Relaxed point defects in DyLiOF2 (Cmcm)

Each is one defect in a periodic cell, named by the atoms that it adds and removes. Nearby atoms may have rearranged, and its site needn't be the most stable one. Unless it was free, the lattice is the bulk crystal's, which may come from another functional.

Mg in place of one Li atom (Dy18F36Li17MgO18, charge -3), relaxed in HSE06:
90
Lattice="-5.7445 -7.9254 0 5.7445 -7.9254 0 0 0 11.4683" pbc="T T T"
O 0.001 -3.924 0.817
F -2.106 -9.157 0.937
F 2.105 -9.155 0.936
F 0.002 -7.008 0.905
F -3.932 -6.827 0.915
F 3.939 -6.828 0.915
F -0.001 -1.369 0.922
Dy 0.001 -12.913 0.966
O -2.01 -12.055 0.963
O 2.011 -12.054 0.963
Mg 0 -9.001 0.957
Li -3.954 -8.698 0.974
Li 3.953 -8.699 0.974
Dy -1.793 -5.136 1.078
Dy 1.794 -5.138 1.079
Dy -1.814 -10.752 2.819
Dy 1.817 -10.753 2.82
F 0.003 -14.491 2.879
F -3.901 -9.023 2.891
F 3.899 -9.024 2.892
Li -3.95 -7.149 2.855
Li 3.956 -7.15 2.855
Li -0.003 -6.87 2.921
F -2.159 -6.605 2.884
F 2.168 -6.602 2.884
O -2.014 -3.776 2.863
O 2.016 -3.774 2.863
Dy 0 -2.95 2.852
O 0 -11.949 2.995
F 0.001 -8.826 2.957
Dy 1.812 -5.097 4.65
Dy -1.812 -5.096 4.651
Dy 0.001 -13.111 4.828
O -1.933 -12.029 4.807
O 1.934 -12.028 4.807
F -1.893 -9.347 4.771
F 1.892 -9.347 4.771
Li -3.875 -8.745 4.752
Li 0 -8.691 4.815
Li 3.874 -8.745 4.753
F -3.915 -6.864 4.832
F 3.921 -6.865 4.832
F 0.002 -6.825 4.864
O 0.001 -3.9 4.886
F -0.001 -1.336 4.872
O 0.001 -11.824 6.681
Dy -1.929 -10.782 6.662
Dy 1.931 -10.783 6.662
F -3.752 -9.042 6.703
F -0.001 -9.03 6.691
F 3.751 -9.042 6.703
Li -3.751 -7.143 6.679
Li 0.002 -7.1 6.708
Li 3.756 -7.143 6.678
F -1.897 -6.525 6.667
F 1.902 -6.525 6.666
O -1.901 -3.861 6.718
O 1.903 -3.861 6.718
Dy 0.001 -2.776 6.727
F 0.002 -14.531 6.767
Dy 0.001 -13.085 8.571
O -1.9 -12.006 8.58
O 1.901 -12.006 8.58
F -1.89 -9.351 8.616
F 1.889 -9.351 8.615
Li -3.762 -8.722 8.611
Li 0 -8.735 8.557
Li 3.761 -8.722 8.611
F -3.735 -6.827 8.596
F 0.004 -6.798 8.576
F 3.739 -6.827 8.596
Dy -1.923 -5.087 8.61
Dy 1.924 -5.088 8.61
O 0.001 -4.042 8.604
F -0.001 -1.324 8.554
F 0.002 -14.514 10.404
O 0 -11.926 10.413
F 0 -8.919 10.413
Li 0.003 -7.057 10.448
F -3.872 -9.019 10.468
F 3.871 -9.02 10.468
Li -3.842 -7.117 10.536
Li 3.847 -7.117 10.536
F -1.875 -6.513 10.534
F 1.88 -6.513 10.535
O -1.925 -3.848 10.472
O 1.927 -3.848 10.471
Dy 0.001 -2.772 10.462
Dy -1.871 -10.796 10.593
Dy 1.873 -10.797 10.592
